Relaxed structures from a DFT study of SiMe3(OMe) adsorbed on bare cubic TaN(100), distorted

They can include metastable forms and reference structures, such as a clean host or a free molecule. Learned potentials proposed many of the starting structures, and made any amorphous part.

A slab (C4H12N48OSiTa48), relaxed in vdW-DF2 with the first 32 atoms held:
114
Lattice="12.7711 0 0 0 12.7711 0 0 0 26.7592" pbc="T T F"
N 0 0 5.146
N 3.193 0 5.146
N 6.385 0 5.146
N 9.578 0 5.146
Ta 1.596 1.596 5.146
Ta 4.789 1.596 5.146
Ta 7.981 1.596 5.146
Ta 11.175 1.596 5.146
N 0 3.193 5.146
N 3.193 3.193 5.146
N 6.385 3.193 5.146
N 9.578 3.193 5.146
Ta 1.596 4.789 5.146
Ta 4.789 4.789 5.146
Ta 7.981 4.789 5.146
Ta 11.175 4.789 5.146
N 0 6.385 5.146
N 3.193 6.385 5.146
N 6.385 6.385 5.146
N 9.578 6.385 5.146
Ta 1.596 7.981 5.146
Ta 4.789 7.981 5.146
Ta 7.981 7.981 5.146
Ta 11.175 7.981 5.146
N 0 9.578 5.146
N 3.193 9.578 5.146
N 6.385 9.578 5.146
N 9.578 9.578 5.146
Ta 1.596 11.175 5.146
Ta 4.789 11.175 5.146
Ta 7.981 11.175 5.146
Ta 11.175 11.175 5.146
N 4.737 1.384 7.321
N 8.03 1.695 7.333
N 1.652 1.799 7.317
Ta 9.623 3.361 7.336
N 1.651 4.623 7.328
Ta 9.515 6.256 7.338
N 4.739 7.782 7.323
N 1.665 8.194 7.328
Ta 3.428 9.59 7.348
Ta 9.656 9.711 7.332
N 1.641 11.017 7.326
N 4.74 11.348 7.34
Ta 9.503 12.642 7.329
Ta 0.176 0.036 7.414
Ta 2.957 0.019 7.378
N 11.111 1.514 7.355
Ta 3.43 3.168 7.37
Ta 6.188 3.175 7.387
N 7.872 4.675 7.363
N 4.727 4.94 7.37
N 11.283 4.945 7.365
Ta 0.193 6.424 7.402
Ta 2.96 6.401 7.382
N 11.133 7.885 7.359
N 8.013 8.052 7.355
Ta 6.208 9.551 7.42
N 7.903 11.004 7.417
N 11.265 11.336 7.38
Ta 12.732 3.198 7.508
Ta 12.721 9.588 7.512
Ta 6.438 12.74 7.512
Ta 6.448 6.329 7.566
Ta 7.822 1.429 9.525
Ta 4.924 1.46 9.533
Ta 1.445 1.713 9.543
Ta 11.317 1.754 9.539
Ta 1.48 4.687 9.543
Ta 11.354 4.67 9.548
Ta 4.877 7.914 9.504
Ta 11.31 8.137 9.543
Ta 1.449 11.087 9.545
N 9.542 0.005 9.598
N 3.205 3.198 9.565
N 9.595 3.23 9.582
Ta 5.012 4.954 9.587
N 3.185 6.382 9.605
N 9.594 6.396 9.574
Ta 7.817 7.802 9.554
Ta 1.435 8.114 9.551
N 3.2 9.576 9.583
N 9.606 9.57 9.596
Ta 11.316 11.04 9.566
Ta 4.93 11.277 9.556
Ta 7.827 11.306 9.594
N 3.17 12.762 9.603
N 6.399 3.177 9.718
N 12.719 0.026 9.803
N 12.751 6.407 9.795
N 6.426 9.58 9.814
Ta 7.967 4.864 9.866
N 6.359 0 10.302
N 0.033 3.199 10.288
N 0.015 9.595 10.293
N 6.202 6.582 10.718
O 8.148 4.731 11.806
H 9.193 3.057 12.497
Si 5.997 6.803 12.502
H 3.643 7.788 12.454
H 4.854 9.086 12.451
C 9.043 4.114 12.737
H 10.018 4.617 12.722
C 4.623 8.088 12.837
H 4.405 4.918 12.918
H 7.759 8.526 12.916
H 8.446 6.906 13.121
H 6.07 4.365 13.161
C 5.388 5.201 13.314
C 7.561 7.518 13.298
H 8.62 4.199 13.742
H 4.52 8.188 13.925
H 5.261 5.355 14.391
H 7.419 7.61 14.381
